Relaxed structures from a DFT study of these cases:
- an O vacancy with added 2 H near the interface of amorphous Al2O3 on amorphous InGaZnO4
- an O vacancy near the interface of amorphous Al2O3 on amorphous InGaZnO4

They can include metastable forms and reference structures, such as a clean host or a free molecule. Learned potentials proposed many of the starting structures, and made any amorphous part.

A periodic cell (Al52Ga20H2In20O157Zn20, charge +4), relaxed in r2SCAN:
271
Lattice="11 0 0 0 11 0 0 0 25.6374" pbc="T T T"
O 7.498 9.515 0.196
O 0.243 9.896 0.198
Ga 8.287 3.723 0.284
In 2.509 3.931 0.487
Zn 3.516 0.617 0.734
O 5.644 7.2 0.661
Zn 6.991 0.315 0.784
Ga 5.749 5.316 1.012
In 9.342 9.068 0.961
O 8.933 5.296 1.101
In 3.535 7.516 1.103
O 5.837 3.279 1.171
In 10.918 6.133 1.193
O 1.361 7.721 1.165
O 3.854 5.324 1.412
O 9.068 2.664 1.628
Zn 10.99 2.877 1.623
O 0.363 0.943 1.677
O 2.997 2.238 1.732
O 3.28 9.921 1.721
Zn 1.389 9.654 1.82
O 0.908 4.469 2.17
O 8.654 10.602 2.342
O 5.944 0.529 2.514
O 9.491 7.581 2.502
Ga 5.839 2.368 2.712
Ga 10.237 0.289 2.937
O 6.313 5.572 2.866
Zn 8.377 5.844 2.928
O 4.117 7.624 3.132
Zn 4.307 4.859 3.299
Ga 2.773 2.172 3.538
Zn 8.941 2.943 3.532
O 0.265 9.737 3.464
In 4.104 9.864 3.609
O 0.793 6.683 3.736
O 4.512 2.948 3.919
O 7.092 2.83 3.977
Ga 10.533 8.014 3.971
In 7.257 10.783 4.046
O 9.697 4.672 4.117
Ga 0.845 4.819 4.064
Zn 2.592 7.131 4.228
O 9.918 1.395 4.334
In 5.935 7.197 4.274
O 1.367 2.986 4.381
O 5.877 9.289 4.448
O 2.892 0.545 4.458
O 2.97 5.245 4.608
O 7.86 6.766 5.047
Zn 1.377 10.295 5.006
O 2.732 8.904 5.052
O 8.571 9.943 5.418
Ga 5.954 2.727 5.525
O 6.596 0.968 5.739
O 10.483 8.078 5.787
In 8.592 4.861 5.908
Zn 0.203 2.93 6.002
O 0.81 4.891 6.103
O 4.945 6.883 6.119
In 9.534 0.584 6.224
Zn 3.069 1.091 6.45
O 6.68 4.215 6.42
In 2.841 4.264 6.481
O 4.316 2.629 6.553
O 9.37 2.83 6.635
In 8.536 8.155 6.594
O 0.499 10.776 6.642
Zn 0.268 6.584 6.763
In 3.745 8.401 6.804
O 4.156 10.557 7.125
O 1.696 2.434 7.167
Zn 5.711 5.628 7.375
O 9.39 6.115 7.45
O 1.669 7.766 7.535
In 6.404 10.925 7.524
Ga 0.7 9.382 7.823
O 7.067 8.926 7.886
O 8.538 0.481 8.046
O 4.125 4.668 8.178
O 6.187 1.879 8.509
In 8.223 2.574 8.51
Ga 4.534 2.773 8.513
O 10.061 8.935 8.614
H 7.74 4.303 8.914
O 4.067 8.469 8.866
Ga 3.763 10.507 8.982
In 0.964 2.404 9.149
Zn 9.397 5.051 9.081
O 3.375 1.386 9.213
O 6.136 6.316 9.245
O 1.954 9.787 9.185
Zn 2.293 7.615 9.485
O 10.042 3.305 9.556
In 5.994 8.408 9.621
H 7.803 6.57 9.694
O 5.55 10.521 9.713
O 0.191 0.663 9.92
In 9.357 10.79 9.873
O 2.083 3.815 10.069
Ga 4.808 5.278 10.14
Ga 10.11 7.794 10.103
O 8.632 6.574 10.251
O 0.586 6.763 10.278
O 4.88 3.418 10.352
Zn 6.137 1.333 10.491
O 8.107 1.397 10.538
O 3.343 6.415 10.649
Zn 1.734 10.837 10.783
Ga 3.283 2.82 11.222
O 9.711 9.219 11.238
In 1.379 5.161 11.559
O 2.157 1.447 11.725
In 9.272 2.663 11.728
O 3.026 9.696 11.775
O 5.66 8.588 11.883
O 5.548 5.864 11.97
Ga 4.302 7.288 11.996
Zn 7.561 6.146 12.098
O 5.121 1.318 12.156
O 10.964 3.674 12.278
Zn 4.786 10.42 12.331
O 8.226 4.408 12.369
O 3.039 4.13 12.509
O 10.184 1.048 12.829
Ga 0.997 1.288 13.122
O 8.163 7.776 13.087
Ga 9.745 8.884 13.054
O 3.268 7.466 13.433
O 0.51 8.255 13.355
Ga 2.223 9.146 13.363
Zn 4.466 4.813 13.464
O 0.736 5.572 13.575
Ga 5.959 1.969 13.652
O 7.816 2.096 13.726
Ga 6.6 8.518 13.704
O 5.965 3.779 13.972
O 6.149 10.266 13.99
O 1.46 10.755 14.001
Al 0.089 4.019 14.093
Al 7.802 3.987 14.051
O 1.075 2.58 14.344
O 9.433 9.88 14.534
Al 0.662 6.958 14.577
In 9.315 1.009 14.81
O 9.456 3.798 14.831
O 7.479 5.577 14.971
O 3.117 9.255 15.093
O 5.744 7.655 15.176
O 5.308 1.467 15.35
O 4.163 5.728 15.271
Al 3.674 7.544 15.308
O 10.193 7.193 15.5
Al 6.152 10.94 15.647
O 1.997 6.799 15.674
Al 1.961 10.439 15.725
O 3.093 3.441 15.842
Al 5.857 5.723 15.81
Al 8.638 6.47 16.024
Al 9.842 8.938 15.987
Al 1.44 2.55 16.103
O 0.667 4.3 16.064
Al 2.461 5.082 16.06
O 7.806 0.28 16.205
O 2.272 1.025 16.322
O 10.552 1.878 16.421
Al 4.606 2.77 16.41
O 8.226 8.23 16.363
O 0.438 9.654 16.385
Al 9.818 3.564 16.657
O 5.761 4.121 16.734
O 5.527 9.757 16.78
Al 6.551 8.257 16.927
O 8.081 2.782 17.209
O 8.919 5.134 17.179
O 6.657 6.426 17.33
O 3.957 7.671 17.271
Al 7.283 4.288 17.609
O 2.708 10.15 17.668
Al 7.896 1.127 17.764
O 2.5 5.243 17.835
Al 4.189 9.317 17.844
O 4.305 1.95 17.927
O 1.534 2.597 18.065
Al 0.954 9.584 18.106
Al 2.639 1.068 18.155
Al 2.742 6.895 18.331
O 10.31 3.512 18.487
O 6.483 0.536 18.649
Al 1.168 4.31 18.641
O 1.361 7.939 18.567
O 10.19 9.096 18.62
O 9.329 0.81 18.746
Al 10.889 1.793 18.68
O 6.762 8.519 18.712
O 0.882 0.219 18.843
O 0.108 5.736 18.942
Al 7.19 6.793 19.128
Al 9.429 5.024 19.222
O 7.452 4.738 19.311
O 8.938 6.82 19.337
Al 10.678 7.444 19.267
Al 5.118 1.527 19.469
O 4.549 9.353 19.631
Al 9.463 10.312 19.681
Al 6.382 9.982 19.796
O 3.337 0.904 19.885
O 3.463 6.747 19.94
O 1.885 4.244 20.34
O 5.942 6.399 20.337
O 0.44 1.924 20.472
O 5.962 2.816 20.466
O 7.98 10.198 20.542
Al 0.976 0.203 20.737
Al 4.839 7.778 20.745
Al 6.136 4.63 20.779
O 5.559 0.361 20.885
O 2.08 9.769 20.858
O 9.738 4.686 20.952
Al 2.956 5.478 21.042
O 0.101 7.459 21.007
Al 3.773 10.507 20.955
O 10.449 10.363 21.098
Al 1.312 3.005 21.488
O 6.187 8.785 21.474
O 4.367 4.593 21.661
Al 6.559 1.666 21.831
Al 0.028 5.741 21.833
Al 1.677 8.203 21.785
O 3.597 8.216 22.023
O 1.796 6.301 22.111
O 8.227 2.338 22.247
Al 7.571 9.631 22.165
O 7.164 4.863 22.287
Al 8.822 4.16 22.393
O 2.688 2.461 22.519
O 1.002 0.461 22.558
O 0.456 4.011 22.633
O 3.874 10.941 22.777
Al 4.128 3.386 22.945
Al 10.597 10.238 22.884
O 6.978 0.121 23.048
O 9.05 9.078 23.003
O 9.754 5.935 23.085
O 5.582 2.394 23.161
Al 2.475 0.855 23.326
O 0.757 8.842 23.272
O 5.002 6.437 23.646
Al 6.569 5.773 23.689
Al 4.122 7.912 23.655
Al 9.25 7.456 23.758
Al 5.337 10.849 23.801
Al 8.652 1.684 23.857
O 9.976 0.531 24.181
O 9.302 3.529 24.189
O 7.551 7.181 24.204
Al 0.079 3.953 24.323
O 5.311 9.133 24.261
O 4.036 3.496 24.72
O 2.806 8.03 24.8
O 2.151 0.539 24.991
Al 1.016 8.371 25.013
Al 5.684 2.635 25.05
O 6.702 4.629 25.073
O 7.491 1.973 25.2
O 0.973 5.176 25.21
O 10.248 7.63 25.226
Al 6.51 8.236 25.197
O 5.185 0.818 25.307
O 0.59 2.592 25.325
Al 0.424 0.744 25.459

A periodic cell (Al52Ga20H2In20O157Zn20, charge +4), relaxed in r2SCAN:
271
Lattice="11 0 0 0 11 0 0 0 25.6374" pbc="T T T"
O 7.532 9.489 0.239
O 0.278 9.9 0.242
Ga 8.294 3.719 0.279
In 2.538 3.896 0.487
Zn 3.553 0.545 0.734
O 5.671 7.169 0.671
Zn 6.95 0.271 0.751
Ga 5.762 5.285 1.017
In 9.381 9.101 1.026
O 8.945 5.29 1.115
In 3.553 7.504 1.1
O 5.876 3.235 1.17
In 10.927 6.135 1.193
O 1.378 7.701 1.164
O 3.871 5.291 1.415
O 9.083 2.67 1.618
Zn 10.994 2.879 1.636
O 0.396 0.959 1.734
O 3.098 2.213 1.72
O 3.326 9.822 1.669
Zn 1.437 9.624 1.859
O 0.912 4.459 2.196
O 5.841 0.402 2.436
O 8.732 10.657 2.415
O 9.541 7.575 2.527
Ga 5.806 2.24 2.653
O 6.319 5.481 2.875
Zn 8.412 5.824 2.966
Ga 10.321 0.302 3.052
O 4.154 7.588 3.118
Zn 4.36 4.822 3.303
Ga 2.842 2.059 3.52
Zn 8.872 2.888 3.511
O 0.334 9.731 3.51
In 4.207 9.837 3.571
O 0.862 6.705 3.746
O 4.579 2.893 3.939
O 7.128 2.289 3.955
Ga 1.046 4.853 4.038
Ga 10.593 8.016 3.99
O 9.552 4.576 4.139
In 7.274 10.889 4.074
In 5.963 7.184 4.225
O 2.939 0.415 4.29
Zn 2.671 7.141 4.285
O 6.015 9.249 4.333
O 1.567 2.999 4.427
O 10.075 1.452 4.473
O 2.99 5.225 4.582
O 7.864 6.721 4.998
Zn 1.532 10.256 5.026
O 2.854 8.853 5.122
O 8.645 10.018 5.418
Ga 5.777 2.511 5.517
Zn 0.069 2.875 5.739
O 6.348 0.788 5.809
O 10.496 8.08 5.808
In 8.507 4.816 5.936
O 0.722 4.867 6
O 4.927 6.832 6.048
O 6.557 4.053 6.266
In 9.635 0.536 6.383
In 2.698 4.039 6.355
In 8.505 8.161 6.51
O 4.129 2.427 6.592
O 0.674 10.751 6.691
O 9.36 2.838 6.79
Zn 0.218 6.539 6.762
In 3.781 8.287 6.928
Zn 2.779 0.924 7.031
Zn 5.418 5.367 7.142
O 1.43 2.462 7.187
O 4.08 10.372 7.29
O 9.289 6.153 7.405
O 1.656 7.699 7.588
In 6.314 10.841 7.61
O 6.998 8.821 7.781
Ga 0.711 9.323 7.867
O 8.416 0.481 8.072
O 3.881 4.547 8.108
In 8.072 2.601 8.535
Ga 4.373 2.686 8.546
O 6.066 1.891 8.589
O 10.041 9.044 8.643
H 7.45 4.41 8.8
In 0.432 2.943 8.943
O 4.212 8.282 9.043
O 3.294 1.141 9.094
O 5.814 6.09 9.07
Zn 8.897 5.413 9.16
H 6.599 5.518 9.23
Ga 3.851 10.187 9.197
O 1.92 9.699 9.316
O 10.988 1.012 9.533
Zn 2.103 7.615 9.557
O 9.636 3.681 9.652
In 6.313 8.227 9.667
O 5.683 10.406 9.75
In 9.336 10.894 9.913
O 1.806 3.865 10.118
Zn 1.669 0.407 10.18
Ga 4.433 5.243 10.157
O 8.238 7.019 10.178
Ga 9.91 7.905 10.151
O 0.342 6.804 10.303
O 4.556 3.387 10.359
Zn 6.098 1.256 10.515
O 8.058 1.489 10.536
O 3.08 6.429 10.711
Ga 2.981 2.929 11.295
O 9.696 9.366 11.295
In 1.218 5.312 11.611
O 2.187 1.353 11.723
In 9.157 2.757 11.771
O 5.387 5.924 11.777
O 3.381 9.378 11.778
Ga 4.213 7.531 11.875
O 5.903 8.484 11.904
Zn 7.477 6.289 11.959
O 5.191 1.247 12.193
O 10.886 3.709 12.3
O 8.166 4.564 12.354
Zn 4.978 10.347 12.403
O 2.89 4.229 12.568
O 10.144 1.057 12.759
Ga 0.96 1.204 13.07
Ga 9.795 8.921 13.089
O 8.287 7.738 13.182
Ga 2.307 9.104 13.302
Zn 4.414 4.986 13.371
O 3.321 7.346 13.449
O 0.559 8.26 13.355
Ga 5.939 2.064 13.631
O 0.625 5.607 13.62
O 7.809 2.198 13.678
Ga 6.697 8.456 13.753
O 5.919 3.884 13.902
O 1.536 10.711 13.926
Al 7.778 4.092 14.033
O 6.238 10.207 14.027
Al 0.073 4.013 14.114
O 1.031 2.522 14.296
Al 0.666 6.995 14.618
O 9.491 9.923 14.574
In 9.287 1.046 14.77
O 9.429 3.824 14.832
O 7.482 5.602 15.014
O 3.155 9.229 15.064
O 5.758 7.627 15.205
O 5.339 1.487 15.32
O 4.162 5.703 15.306
Al 3.691 7.516 15.292
O 10.225 7.237 15.577
Al 6.173 10.947 15.642
O 2.01 6.788 15.692
Al 1.988 10.417 15.668
O 3.09 3.412 15.824
Al 5.853 5.716 15.824
O 0.679 4.273 16.025
Al 2.48 5.064 16.049
Al 8.664 6.495 16.035
Al 9.852 8.975 16.045
Al 1.44 2.527 16.068
O 7.818 0.325 16.195
O 2.269 1.001 16.292
O 10.544 1.886 16.373
Al 4.614 2.767 16.395
O 8.215 8.248 16.358
O 0.486 9.657 16.368
Al 9.813 3.568 16.654
O 5.776 4.104 16.727
O 5.546 9.767 16.783
Al 6.542 8.242 16.928
O 8.099 2.808 17.229
O 8.947 5.152 17.191
O 3.98 7.669 17.274
O 6.665 6.403 17.359
Al 7.293 4.321 17.609
O 2.739 10.156 17.667
Al 7.915 1.149 17.764
O 2.508 5.227 17.828
Al 4.211 9.315 17.844
O 4.32 1.932 17.906
O 1.543 2.577 18.047
Al 2.656 1.056 18.133
Al 0.992 9.586 18.084
Al 2.756 6.885 18.316
O 10.337 3.509 18.481
O 6.508 0.542 18.649
Al 1.187 4.295 18.643
O 1.38 7.941 18.561
O 10.199 9.095 18.567
O 9.354 0.813 18.736
Al 10.915 1.793 18.701
O 6.767 8.512 18.713
O 0.897 0.208 18.844
O 0.134 5.731 18.954
Al 7.209 6.793 19.14
Al 9.448 5.026 19.223
O 7.477 4.742 19.322
O 8.96 6.827 19.341
Al 10.701 7.445 19.254
Al 5.135 1.528 19.459
O 4.565 9.353 19.633
Al 9.489 10.305 19.661
Al 6.4 9.982 19.79
O 3.353 0.907 19.875
O 3.482 6.737 19.927
O 1.911 4.225 20.338
O 5.962 6.398 20.352
O 0.46 1.915 20.478
O 5.982 2.815 20.46
O 8.006 10.186 20.526
Al 1 0.191 20.736
Al 4.854 7.775 20.741
Al 6.16 4.628 20.783
O 5.577 0.362 20.878
O 2.109 9.761 20.863
Al 3.793 10.514 20.944
O 9.759 4.684 20.955
Al 2.974 5.471 21.033
O 0.121 7.465 21
O 10.473 10.343 21.086
Al 1.333 2.996 21.496
O 6.203 8.787 21.472
O 4.384 4.589 21.66
Al 6.583 1.661 21.825
Al 0.041 5.742 21.834
Al 1.699 8.199 21.791
O 3.617 8.186 22.029
O 1.808 6.292 22.098
O 8.255 2.325 22.25
Al 7.598 9.621 22.152
O 7.189 4.853 22.293
Al 8.846 4.147 22.395
O 2.709 2.449 22.525
O 1.02 0.452 22.555
O 0.474 4.001 22.64
O 3.889 10.923 22.77
Al 4.15 3.379 22.942
Al 10.617 10.232 22.884
O 6.997 0.106 23.036
O 9.07 9.073 23
O 5.608 2.394 23.149
O 9.781 5.941 23.095
Al 2.492 0.841 23.331
O 0.775 8.838 23.282
Al 6.595 5.762 23.695
O 5.021 6.412 23.659
Al 4.145 7.89 23.661
Al 9.273 7.46 23.776
Al 5.357 10.818 23.778
Al 8.68 1.671 23.863
O 10.006 0.519 24.194
O 9.323 3.522 24.195
O 7.574 7.17 24.212
Al 0.101 3.939 24.332
O 5.342 9.109 24.271
O 4.064 3.483 24.716
O 2.82 8.007 24.792
O 2.17 0.533 24.999
Al 5.706 2.611 25.036
Al 1.034 8.372 25.028
O 6.72 4.612 25.078
O 7.51 1.951 25.194
O 0.992 5.154 25.232
O 10.26 7.648 25.246
Al 6.542 8.218 25.22
O 5.199 0.797 25.272
O 0.611 2.581 25.347
Al 0.452 0.734 25.499

A periodic cell (Al52Ga20H2In20O157Zn20), relaxed in r2SCAN:
271
Lattice="11 0 0 0 11 0 0 0 25.6374" pbc="T T T"
O 7.537 9.51 0.198
O 0.295 9.915 0.213
Ga 8.293 3.75 0.303
In 2.523 3.906 0.489
Zn 3.565 0.562 0.743
O 5.678 7.183 0.658
Zn 7.019 0.311 0.766
Ga 5.758 5.295 1.008
In 9.387 9.117 1
O 5.87 3.247 1.148
O 8.934 5.333 1.102
In 3.554 7.519 1.09
O 1.379 7.717 1.143
In 10.927 6.149 1.21
O 3.864 5.306 1.386
O 9.056 2.647 1.598
Zn 10.961 2.889 1.625
O 3.332 9.826 1.647
O 0.393 0.968 1.713
O 3.088 2.226 1.711
Zn 1.437 9.635 1.852
O 0.918 4.452 2.169
O 5.872 0.448 2.411
O 8.724 10.678 2.363
O 9.534 7.613 2.504
Ga 5.812 2.281 2.655
O 6.299 5.471 2.854
Ga 10.31 0.313 3.033
Zn 8.417 5.856 2.957
O 4.122 7.576 3.112
Zn 4.319 4.852 3.3
Ga 2.822 2.083 3.519
Zn 8.89 2.907 3.501
O 0.329 9.744 3.494
In 4.182 9.824 3.574
O 0.818 6.697 3.695
O 4.56 2.912 3.925
O 7.124 2.37 3.958
Ga 0.898 4.836 4.043
Ga 10.575 8.032 3.987
O 9.662 4.593 4.1
In 7.269 10.901 4.057
In 5.955 7.175 4.21
O 2.922 0.418 4.252
Zn 2.623 7.128 4.285
O 6.021 9.244 4.26
O 10.046 1.454 4.45
O 1.518 2.998 4.414
O 2.947 5.227 4.575
O 7.891 6.696 4.922
Zn 1.527 10.264 5.03
O 2.841 8.848 5.116
O 8.645 9.999 5.371
Ga 5.774 2.538 5.516
O 6.326 0.795 5.775
Zn 0.067 2.84 5.778
O 10.504 8.082 5.806
In 8.535 4.807 5.905
O 0.696 4.872 6.022
O 4.945 6.844 6.043
O 6.561 4.071 6.272
In 9.638 0.505 6.371
In 2.686 4.07 6.355
In 8.488 8.147 6.483
O 4.119 2.441 6.579
O 0.697 10.757 6.709
O 9.319 2.877 6.755
Zn 0.207 6.545 6.797
In 3.78 8.287 6.933
Zn 2.769 0.927 7.032
Zn 5.42 5.378 7.148
O 1.435 2.47 7.196
O 4.087 10.382 7.289
O 9.258 6.171 7.396
O 1.663 7.691 7.608
In 6.311 10.866 7.605
O 6.988 8.84 7.76
Ga 0.721 9.322 7.886
O 8.41 0.494 8.066
O 3.888 4.555 8.115
In 8.081 2.622 8.528
Ga 4.365 2.701 8.54
O 6.064 1.91 8.572
O 10.054 9.046 8.671
H 7.437 4.412 8.896
In 0.457 2.941 8.969
O 3.281 1.163 9.091
O 5.821 6.1 9.073
O 4.228 8.3 9.054
Zn 8.886 5.425 9.151
H 6.604 5.518 9.225
Ga 3.855 10.204 9.198
O 1.934 9.707 9.335
O 10.969 1.037 9.625
O 9.66 3.705 9.636
Zn 2.124 7.618 9.578
In 6.341 8.255 9.669
O 5.662 10.444 9.791
In 9.305 10.887 9.923
O 1.857 3.878 10.097
Zn 1.665 0.408 10.203
Ga 4.461 5.246 10.179
O 8.264 7.016 10.205
Ga 9.934 7.906 10.179
O 4.585 3.384 10.369
O 0.381 6.818 10.35
Zn 6.1 1.309 10.521
O 8.059 1.534 10.542
O 3.11 6.434 10.726
Ga 2.993 2.936 11.302
O 9.742 9.367 11.332
In 1.222 5.287 11.624
O 2.212 1.352 11.743
In 9.22 2.784 11.751
O 5.415 5.934 11.793
O 3.38 9.369 11.804
Ga 4.229 7.529 11.89
O 5.903 8.506 11.94
Zn 7.516 6.259 11.966
O 5.197 1.261 12.219
O 10.995 3.625 12.269
O 8.178 4.531 12.372
Zn 5.001 10.355 12.364
O 2.902 4.233 12.571
O 10.125 1.043 12.802
Ga 0.946 1.24 13.066
Ga 9.808 8.93 13.121
O 8.3 7.737 13.21
Ga 2.31 9.101 13.318
Zn 4.425 4.981 13.37
O 0.571 8.254 13.41
O 3.338 7.338 13.47
O 0.598 5.589 13.646
Ga 5.933 2.069 13.666
O 7.791 2.18 13.741
Ga 6.699 8.453 13.75
O 1.543 10.724 13.922
O 5.911 3.884 13.967
Al 7.792 4.062 14.033
O 6.251 10.206 14.043
Al 0.09 3.966 14.063
O 1.034 2.499 14.351
Al 0.665 6.967 14.647
O 9.506 9.918 14.619
In 9.312 1.058 14.799
O 9.462 3.771 14.837
O 7.508 5.576 15.025
O 3.147 9.218 15.09
O 5.767 7.609 15.21
O 4.167 5.692 15.332
Al 3.693 7.5 15.303
O 5.335 1.469 15.355
O 10.235 7.226 15.623
O 2.016 6.77 15.714
Al 1.981 10.424 15.656
Al 6.189 10.938 15.651
O 3.097 3.398 15.847
Al 5.866 5.675 15.81
Al 1.44 2.513 16.095
O 0.688 4.258 16.093
Al 2.487 5.048 16.074
Al 8.666 6.488 16.057
Al 9.862 8.965 16.085
O 7.829 0.309 16.217
O 2.279 0.987 16.317
Al 4.617 2.755 16.418
O 8.216 8.24 16.373
O 0.503 9.654 16.381
O 10.56 1.859 16.484
Al 9.85 3.563 16.665
O 5.778 4.088 16.759
O 5.549 9.754 16.782
Al 6.534 8.219 16.921
O 8.1 2.79 17.241
O 8.949 5.13 17.19
O 3.99 7.66 17.289
O 6.675 6.385 17.352
Al 7.307 4.303 17.618
O 2.757 10.153 17.705
Al 7.913 1.137 17.778
O 2.543 5.215 17.849
O 4.322 1.925 17.932
Al 4.221 9.305 17.85
O 1.564 2.575 18.068
Al 1.013 9.58 18.093
Al 2.657 1.046 18.153
Al 2.761 6.877 18.33
O 10.338 3.506 18.501
Al 10.903 1.782 18.639
Al 1.174 4.306 18.628
O 1.394 7.94 18.564
O 10.205 9.091 18.558
O 6.502 0.523 18.653
O 6.754 8.497 18.707
O 0.893 0.204 18.837
O 9.339 0.801 18.759
O 0.133 5.744 18.885
Al 7.216 6.782 19.135
Al 9.474 5.039 19.209
O 7.479 4.73 19.326
O 8.954 6.827 19.321
Al 10.71 7.433 19.269
Al 5.135 1.505 19.478
O 4.569 9.342 19.639
Al 9.494 10.293 19.664
Al 6.398 9.961 19.795
O 3.354 0.887 19.897
O 3.475 6.741 19.947
O 1.891 4.245 20.339
O 5.961 6.385 20.338
O 0.46 1.916 20.457
O 5.996 2.796 20.46
O 8.007 10.165 20.521
Al 0.991 0.203 20.729
Al 4.858 7.761 20.744
Al 6.163 4.619 20.774
O 5.582 0.345 20.885
O 9.782 4.704 20.941
O 2.08 9.758 20.852
O 0.113 7.477 21
Al 3.773 10.47 20.96
Al 2.96 5.476 21.055
O 10.461 10.373 21.092
Al 1.312 3.007 21.478
O 6.216 8.765 21.468
O 4.388 4.575 21.635
Al 6.595 1.652 21.832
Al 0.064 5.784 21.812
Al 1.671 8.173 21.769
O 3.623 8.244 22.009
O 1.837 6.284 22.153
Al 7.596 9.616 22.15
O 8.264 2.338 22.25
O 7.199 4.86 22.283
Al 8.875 4.189 22.382
O 2.702 2.463 22.506
O 1.023 0.463 22.552
O 0.457 3.993 22.638
O 3.884 10.936 22.772
Al 4.147 3.384 22.928
Al 10.623 10.24 22.879
O 6.983 0.098 23.021
O 9.071 9.082 23
O 5.606 2.4 23.137
O 9.787 5.941 23.087
Al 2.491 0.863 23.323
O 0.778 8.849 23.275
O 5.024 6.428 23.608
Al 4.139 7.896 23.637
Al 6.59 5.773 23.679
Al 9.28 7.463 23.764
Al 5.354 10.823 23.78
Al 8.712 1.726 23.87
O 10.01 0.54 24.187
O 9.323 3.545 24.197
O 7.573 7.182 24.19
Al 0.1 3.968 24.328
O 5.337 9.112 24.258
O 4.056 3.489 24.7
O 2.825 8.016 24.777
O 2.182 0.567 24.993
Al 5.705 2.616 25.026
Al 1.038 8.378 25.014
O 6.716 4.627 25.061
O 7.506 1.964 25.169
O 0.987 5.18 25.225
O 10.265 7.661 25.228
Al 6.543 8.23 25.207
O 5.197 0.809 25.261
O 0.605 2.599 25.332
Al 0.461 0.751 25.492
